Relaxed structures: P4/nmm NaMgAs(001) on F-43m ZnSe(110)

6 cells of NaMgAs(001) on 5 of ZnSe(110), with [120] along [1-11]; the film is strained by +2.2% and −3.6% in the plane and +0.7% along its normal. The learned potential PET-MAD placed the film on the substrate, for up to three pairs of terminations. DFT then relaxed up to 6 Å on each side of the interface, with the rest of the substrate held and the rest of the film rigid, and the same atoms of each slab alone.

The interface (36 As, 36 Mg, 36 Na, 50 Se and 50 Zn atoms), relaxed in r2SCAN+rVV10:
208
Lattice="-7.9828 5.6447 0 -3.9914 -11.2894 0 0 0 53.76" pbc="T T F"
Se -7.986 -6.933 6.835
Se -3.995 -6.933 6.835
Se -7.986 -1.288 6.835
Se -3.995 -1.288 6.835
Se -7.986 4.356 6.835
Zn -5.992 -8.054 7.468
Zn -9.983 -2.409 7.468
Zn -5.992 -2.409 7.468
Zn -2 -2.409 7.468
Zn -5.992 3.236 7.468
Zn -7.982 -5.657 8.904
Zn -3.991 -5.657 8.904
Zn -7.982 -0.012 8.904
Zn -3.991 -0.012 8.904
Zn -7.982 5.633 8.904
Se -9.979 -4.237 9.005
Se -5.988 -4.237 9.005
Se -1.996 -4.237 9.005
Se -5.988 1.408 9.005
Se -1.996 1.408 9.005
Zn -5.986 -8.457 11.004
Se -7.982 -7.038 10.96
Se -3.991 -7.038 10.96
Zn -9.977 -2.812 11.004
Zn -5.986 -2.812 11.004
Zn -1.994 -2.812 11.004
Se -7.982 -1.393 10.96
Se -3.991 -1.393 10.96
Zn -5.986 2.833 11.004
Se -7.982 4.252 10.96
Zn -7.983 -5.645 12.974
Zn -3.991 -5.645 12.974
Se -9.979 -4.234 12.974
Se -5.987 -4.234 12.974
Se -1.996 -4.234 12.974
Zn -7.983 0 12.974
Zn -3.991 0 12.974
Zn 0 0 12.974
Se -5.987 1.411 12.974
Se -1.996 1.411 12.974
Zn -5.987 -8.467 14.969
Se -7.983 -7.056 14.969
Se -3.991 -7.056 14.969
Zn -9.979 -2.822 14.969
Zn -5.987 -2.822 14.969
Zn -1.996 -2.822 14.969
Se -7.983 -1.411 14.969
Se -3.991 -1.411 14.969
Zn -5.987 2.822 14.969
Se -7.983 4.234 14.969
Zn -7.983 -5.645 16.965
Zn -3.991 -5.645 16.965
Se -9.979 -4.234 16.965
Se -5.987 -4.234 16.965
Se -1.996 -4.234 16.965
Zn -7.983 0 16.965
Zn -3.991 0 16.965
Zn 0 0 16.965
Se -5.987 1.411 16.965
Se -1.996 1.411 16.965
Zn -5.987 -8.467 18.961
Se -7.983 -7.056 18.961
Se -3.991 -7.056 18.961
Zn -9.979 -2.822 18.961
Zn -5.987 -2.822 18.961
Zn -1.996 -2.822 18.961
Se -7.983 -1.411 18.961
Se -3.991 -1.411 18.961
Zn -5.987 2.822 18.961
Se -7.983 4.234 18.961
Zn -7.989 -5.639 20.935
Zn -3.984 -5.641 20.939
Zn -7.982 0.024 20.916
Zn -3.99 0.033 20.924
Se -5.979 -9.856 20.971
Se -9.983 -4.224 20.971
Se -5.987 -4.228 20.964
Se -1.994 -4.21 20.967
Zn -0.001 -0.005 20.963
Se -5.99 1.443 20.979
Se -8.002 -7.063 22.939
Se -3.986 -7.079 22.939
Se -7.993 -1.424 22.895
Se -3.973 -1.41 22.9
Zn -6.007 -8.484 23.022
Zn -9.975 -2.867 23.024
Zn -5.965 -2.798 22.974
Zn -1.972 -2.823 23.015
Se -7.972 4.271 23.006
Zn -6.014 2.793 23.055
Zn -8.003 0.41 24.41
Zn -7.951 -5.24 24.472
Zn -3.975 -5.241 24.459
Zn -4.023 0.288 24.578
Zn -3.978 -10.934 24.723
Se -5.966 -4.08 25.031
Se -6.024 -9.772 25.068
Se -9.94 -4.093 25.137
Se -1.987 -4.087 25.082
Se -6.009 1.495 25.121
Na -2.874 -7.825 27.657
Na -1.098 -2.195 27.657
Na -9.064 -5.852 27.78
Na -5.023 -3.932 27.785
Na -6.909 -0.21 27.762
Na -3.11 1.783 27.759
As -3.994 -10.596 28.659
As -6.024 -6.78 28.691
As -2.008 -4.945 28.736
As -7.998 -3.021 28.734
As -4.018 -1.14 28.664
As -6.007 2.623 28.763
Mg -5.008 -8.682 30.245
Mg -2.01 -0.218 30.223
Mg -8.001 -7.726 30.302
Mg -4.013 -5.871 30.256
Mg -7.003 -4.911 30.305
Mg -9.994 -3.977 30.276
Mg -3.014 -3.039 30.289
Mg -6.011 -2.088 30.285
Mg -9.002 -1.159 30.327
Mg -4.999 0.735 30.317
Mg -8.004 1.669 30.288
Mg -7.014 4.489 30.319
As -3.039 -7.758 31.837
As -4.998 -3.973 31.836
As -1.04 -2.083 31.839
As -2.985 1.658 31.825
As -9.001 -5.845 31.86
As -6.994 -0.21 31.86
Na -4.009 -10.561 32.891
Na -6.004 -6.798 32.891
Na -2.013 -4.917 32.891
Na -8 -3.035 32.891
Na -4.009 -1.154 32.891
Na -6.004 2.61 32.891
Na -3.01 -7.739 34.811
Na -8.997 -5.857 34.811
Na -5.006 -3.975 34.811
Na -1.014 -2.094 34.811
Na -7.002 -0.212 34.811
Na -3.01 1.669 34.811
As -4.008 -10.562 35.858
As -6.004 -6.798 35.858
As -2.013 -4.917 35.858
As -8 -3.035 35.858
As -4.008 -1.154 35.858
As -6.004 2.609 35.858
Mg -5.006 -8.679 37.425
Mg -7.999 -7.738 37.409
Mg -4.008 -5.857 37.409
Mg -7.002 -4.915 37.425
Mg -9.995 -3.975 37.409
Mg -3.01 -3.034 37.425
Mg -6.003 -2.094 37.409
Mg -8.997 -1.152 37.425
Mg -2.012 -0.212 37.409
Mg -5.006 0.729 37.425
Mg -7.999 1.669 37.409
Mg -7.002 4.492 37.425
As -3.011 -7.739 38.975
As -8.998 -5.858 38.975
As -5.007 -3.976 38.975
As -1.015 -2.095 38.975
As -7.002 -0.213 38.975
As -3.011 1.668 38.975
Na -4.009 -10.561 40.023
Na -6.004 -6.798 40.023
Na -2.013 -4.917 40.023
Na -8 -3.035 40.023
Na -4.009 -1.154 40.023
Na -6.004 2.61 40.023
Na -3.01 -7.739 41.942
Na -8.997 -5.857 41.942
Na -5.006 -3.975 41.942
Na -1.014 -2.094 41.942
Na -7.002 -0.212 41.942
Na -3.01 1.669 41.942
As -4.018 -10.559 42.953
As -6.014 -6.796 42.953
As -2.022 -4.915 42.953
As -8.009 -3.033 42.953
As -4.018 -1.152 42.953
As -6.014 2.612 42.953
Mg -5.02 -8.679 44.511
Mg -8.01 -7.737 44.488
Mg -4.019 -5.855 44.488
Mg -7.016 -4.916 44.511
Mg -10.006 -3.974 44.488
Mg -3.024 -3.034 44.511
Mg -6.015 -2.092 44.488
Mg -9.011 -1.153 44.511
Mg -2.023 -0.21 44.488
Mg -5.02 0.729 44.511
Mg -8.01 1.671 44.488
Mg -7.016 4.492 44.511
As -3.024 -7.736 46.071
As -9.012 -5.855 46.071
As -5.02 -3.973 46.071
As -1.029 -2.092 46.071
As -7.016 -0.21 46.071
As -3.024 1.672 46.071
Na -4.017 -10.557 46.998
Na -6.013 -6.793 46.998
Na -2.022 -4.912 46.998
Na -8.009 -3.03 46.998
Na -4.017 -1.149 46.998
Na -6.013 2.614 46.998

The strained slab of P4/nmm NaMgAs(001) alone (36 As, 36 Mg and 36 Na atoms), relaxed in r2SCAN+rVV10:
108
Lattice="-7.9828 5.6447 0 -3.9914 -11.2894 0 0 0 33.6" pbc="T T F"
Na -3.002 -7.733 7.16
Na -8.989 -5.851 7.16
Na -4.998 -3.97 7.16
Na -1.006 -2.088 7.16
Na -6.994 -0.206 7.16
Na -3.002 1.675 7.16
As -4.002 -10.556 8.101
As -5.997 -6.793 8.101
As -2.006 -4.912 8.101
As -7.993 -3.03 8.101
As -4.002 -1.148 8.101
As -5.997 2.615 8.101
Mg -5 -8.675 9.693
Mg -7.993 -7.734 9.666
Mg -4.002 -5.853 9.666
Mg -6.995 -4.912 9.693
Mg -9.989 -3.971 9.666
Mg -3.004 -3.03 9.693
Mg -5.997 -2.089 9.666
Mg -8.991 -1.149 9.693
Mg -2.006 -0.208 9.666
Mg -5 0.733 9.693
Mg -7.993 1.674 9.666
Mg -6.995 4.496 9.693
As -3.004 -7.734 11.23
As -8.991 -5.853 11.23
As -5 -3.971 11.23
As -1.008 -2.089 11.23
As -6.995 -0.208 11.23
As -3.004 1.674 11.23
Na -4 -10.558 12.27
Na -5.996 -6.795 12.27
Na -2.004 -4.913 12.27
Na -7.992 -3.032 12.27
Na -4 -1.15 12.27
Na -5.996 2.613 12.27
Na -3.002 -7.735 14.189
Na -8.989 -5.853 14.189
Na -4.997 -3.972 14.189
Na -1.006 -2.09 14.189
Na -6.993 -0.209 14.189
Na -3.002 1.673 14.189
As -4 -10.558 15.237
As -5.995 -6.795 15.237
As -2.004 -4.913 15.237
As -7.991 -3.032 15.237
As -4 -1.15 15.237
As -5.995 2.613 15.237
Mg -4.997 -8.675 16.803
Mg -7.99 -7.735 16.787
Mg -3.999 -5.853 16.787
Mg -6.993 -4.912 16.803
Mg -9.986 -3.972 16.787
Mg -3.002 -3.03 16.803
Mg -5.995 -2.09 16.787
Mg -8.989 -1.149 16.803
Mg -2.003 -0.209 16.787
Mg -4.997 0.733 16.803
Mg -7.99 1.673 16.787
Mg -6.993 4.496 16.803
As -3.002 -7.736 18.353
As -8.989 -5.854 18.353
As -4.998 -3.973 18.353
As -1.007 -2.091 18.353
As -6.994 -0.21 18.353
As -3.002 1.672 18.353
Na -4 -10.558 19.401
Na -5.996 -6.795 19.401
Na -2.004 -4.913 19.401
Na -7.992 -3.032 19.401
Na -4 -1.15 19.401
Na -5.996 2.613 19.401
Na -3.002 -7.735 21.32
Na -8.989 -5.853 21.32
Na -4.997 -3.972 21.32
Na -1.006 -2.09 21.32
Na -6.993 -0.209 21.32
Na -3.002 1.673 21.32
As -4.009 -10.556 22.331
As -6.005 -6.793 22.331
As -2.014 -4.911 22.331
As -8.001 -3.03 22.331
As -4.009 -1.148 22.331
As -6.005 2.615 22.331
Mg -5.011 -8.676 23.889
Mg -8.002 -7.733 23.866
Mg -4.01 -5.851 23.866
Mg -7.007 -4.912 23.889
Mg -9.998 -3.97 23.866
Mg -3.016 -3.031 23.889
Mg -6.006 -2.088 23.866
Mg -9.003 -1.149 23.889
Mg -2.015 -0.207 23.866
Mg -5.011 0.732 23.889
Mg -8.002 1.675 23.866
Mg -7.007 4.495 23.889
As -3.016 -7.733 25.449
As -9.003 -5.851 25.449
As -5.011 -3.97 25.449
As -1.02 -2.088 25.449
As -7.007 -0.207 25.449
As -3.016 1.675 25.449
Na -4.009 -10.553 26.376
Na -6.005 -6.79 26.376
Na -2.013 -4.908 26.376
Na -8 -3.027 26.376
Na -4.009 -1.145 26.376
Na -6.005 2.618 26.376
